Relaxed structures: Fd-3m Ge(111) on Pnma BiCuS2(100)

4 cells of Ge(111) on 1 of BiCuS2(100), with [10-1] along [010]; the film is strained by +3.8% and −2.7% in the plane and −0.1% along its normal. The learned potential PET-MAD placed the film on the substrate, for up to three pairs of terminations. DFT then relaxed up to 6 Å on each side of the interface, with the rest of the substrate held and the rest of the film rigid, and the same atoms of each slab alone.

The interface (Bi16Cu16Ge56H4S32), relaxed in r2SCAN+rVV10:
124
Lattice="3.8918 0 0 0 14.3842 0 0 0 60.48" pbc="T T F"
S 2.921 11.688 6.637
Bi 2.829 6.393 7.039
Bi 0.972 13.323 7.337
S 0.97 8.34 7.369
Cu 2.881 9.821 7.829
S 2.926 1.565 8.22
Cu 0.983 2.727 8.251
S 0.946 4.927 8.329
S 0.979 12.93 9.886
S 2.92 9.768 10.056
Bi 0.971 8.024 10.505
Cu 0.975 4.711 10.605
Bi 2.922 0.879 10.693
Cu 2.926 11.95 10.691
S 0.975 2.573 11.438
S 2.919 5.727 11.353
S 2.919 11.797 12.957
S 0.973 8.614 13.057
Bi 0.973 13.495 13.633
Cu 0.973 2.473 13.724
Cu 2.919 9.665 13.771
Bi 2.919 6.302 13.862
S 2.919 1.422 14.438
S 0.973 4.604 14.538
S 2.919 9.78 16.047
S 0.973 12.962 16.147
Bi 0.973 8.082 16.723
Cu 0.973 4.719 16.813
Cu 2.919 11.911 16.86
Bi 2.919 0.89 16.951
S 2.919 5.77 17.527
S 0.973 2.588 17.627
S 2.919 11.797 19.136
S 0.973 8.614 19.236
Bi 0.973 13.495 19.812
Cu 0.973 2.473 19.903
Cu 2.919 9.665 19.95
Bi 2.919 6.302 20.04
S 2.919 1.422 20.616
S 0.973 4.604 20.717
S 2.919 9.78 22.225
S 0.973 12.962 22.325
Bi 0.973 8.082 22.901
Cu 0.973 4.719 22.992
Cu 2.919 11.911 23.039
Bi 2.919 0.89 23.13
S 2.919 5.77 23.706
S 0.973 2.588 23.806
S 2.922 11.735 25.303
S 0.976 8.581 25.442
Bi 0.977 13.464 25.863
Cu 0.977 2.414 26.066
Bi 2.921 6.262 26.239
Cu 2.922 9.623 26.177
S 2.923 1.321 26.722
S 0.976 4.543 26.876
S 0.979 12.903 28.4
S 2.926 9.828 28.469
Cu 0.981 4.642 29.149
Bi 2.925 0.563 29.199
Bi 0.981 8.178 29.27
Cu 2.925 11.94 29.326
S 0.98 2.426 29.836
S 2.927 5.69 29.871
Ge 2.929 12.576 31.645
Ge 0.983 8.975 31.949
Ge 0.982 1.853 32.097
Ge 2.928 5.479 32.123
Ge 0.983 13.746 32.639
Ge 2.929 10.287 32.676
Ge 2.928 3.106 32.855
Ge 0.982 6.699 32.907
Ge 0.983 13.862 35.131
Ge 2.929 10.27 35.161
Ge 2.928 3.066 35.289
Ge 0.983 6.677 35.324
Ge 2.929 0.688 36.018
Ge 0.983 11.513 36.003
Ge 0.983 4.315 36.066
Ge 2.929 7.943 36.058
Ge 2.929 0.756 38.49
Ge 0.983 4.352 38.49
Ge 2.929 7.949 38.49
Ge 0.983 11.544 38.49
Ge 0.983 1.992 39.3
Ge 2.929 5.588 39.3
Ge 0.983 9.184 39.3
Ge 2.929 12.78 39.3
Ge 0.983 1.955 41.752
Ge 2.929 5.551 41.752
Ge 0.983 9.147 41.752
Ge 2.929 12.743 41.752
Ge 2.929 3.191 42.562
Ge 0.983 6.787 42.562
Ge 2.929 10.383 42.562
Ge 0.983 13.979 42.562
Ge 2.929 3.154 45.014
Ge 0.983 6.75 45.014
Ge 2.929 10.346 45.014
Ge 0.983 13.942 45.014
Ge 2.929 0.794 45.824
Ge 0.983 4.39 45.824
Ge 2.929 7.986 45.824
Ge 0.983 11.582 45.824
Ge 2.93 0.814 48.274
Ge 0.985 4.41 48.274
Ge 2.93 8.006 48.274
Ge 0.985 11.602 48.274
Ge 0.985 2.057 49.086
Ge 2.931 5.654 49.086
Ge 0.985 9.249 49.086
Ge 2.931 12.846 49.086
Ge 0.981 2.061 51.533
Ge 2.927 5.657 51.533
Ge 0.981 9.253 51.533
Ge 2.927 12.849 51.533
Ge 2.927 3.304 52.302
Ge 0.981 6.901 52.302
Ge 2.927 10.497 52.302
Ge 0.981 14.093 52.302
H 2.924 3.318 53.844
H 0.978 6.915 53.844
H 2.924 10.511 53.844
H 0.978 14.107 53.844

The strained slab of Fd-3m Ge(111) alone (Ge56H4), relaxed in r2SCAN+rVV10:
60
Lattice="3.8918 0 0 0 14.3842 0 0 0 35.84" pbc="T T F"
Ge 2.926 5.34 6.77
Ge 2.926 12.532 6.771
Ge 0.98 1.613 7.728
Ge 0.981 8.804 7.728
Ge 2.926 3.071 7.948
Ge 0.98 6.358 7.936
Ge 2.926 10.263 7.948
Ge 0.98 13.551 7.937
Ge 0.98 6.668 10.422
Ge 0.98 13.861 10.422
Ge 2.925 3.037 10.47
Ge 2.926 10.229 10.47
Ge 2.925 0.687 11.273
Ge 0.98 4.308 11.256
Ge 2.926 7.879 11.273
Ge 0.98 11.5 11.256
Ge 2.926 0.731 13.721
Ge 0.98 4.327 13.721
Ge 2.926 7.923 13.721
Ge 0.98 11.519 13.721
Ge 0.98 1.967 14.531
Ge 2.926 5.563 14.531
Ge 0.98 9.159 14.531
Ge 2.926 12.755 14.531
Ge 0.98 1.929 16.983
Ge 2.926 5.525 16.983
Ge 0.98 9.121 16.983
Ge 2.926 12.717 16.983
Ge 2.926 3.165 17.793
Ge 0.98 6.761 17.793
Ge 2.926 10.357 17.793
Ge 0.98 13.954 17.793
Ge 2.926 3.128 20.246
Ge 0.98 6.724 20.246
Ge 2.926 10.32 20.246
Ge 0.98 13.916 20.246
Ge 2.926 0.768 21.055
Ge 0.98 4.364 21.055
Ge 2.926 7.96 21.055
Ge 0.98 11.556 21.055
Ge 2.928 0.788 23.505
Ge 0.982 4.385 23.505
Ge 2.928 7.981 23.505
Ge 0.982 11.577 23.505
Ge 0.982 2.032 24.317
Ge 2.928 5.628 24.317
Ge 0.982 9.224 24.317
Ge 2.928 12.82 24.317
Ge 0.978 2.035 26.765
Ge 2.924 5.631 26.765
Ge 0.978 9.227 26.765
Ge 2.924 12.824 26.765
Ge 2.924 3.279 27.533
Ge 0.978 6.875 27.533
Ge 2.924 10.471 27.533
Ge 0.978 14.067 27.533
H 2.921 3.293 29.075
H 0.975 6.889 29.075
H 2.921 10.485 29.075
H 0.975 14.081 29.075
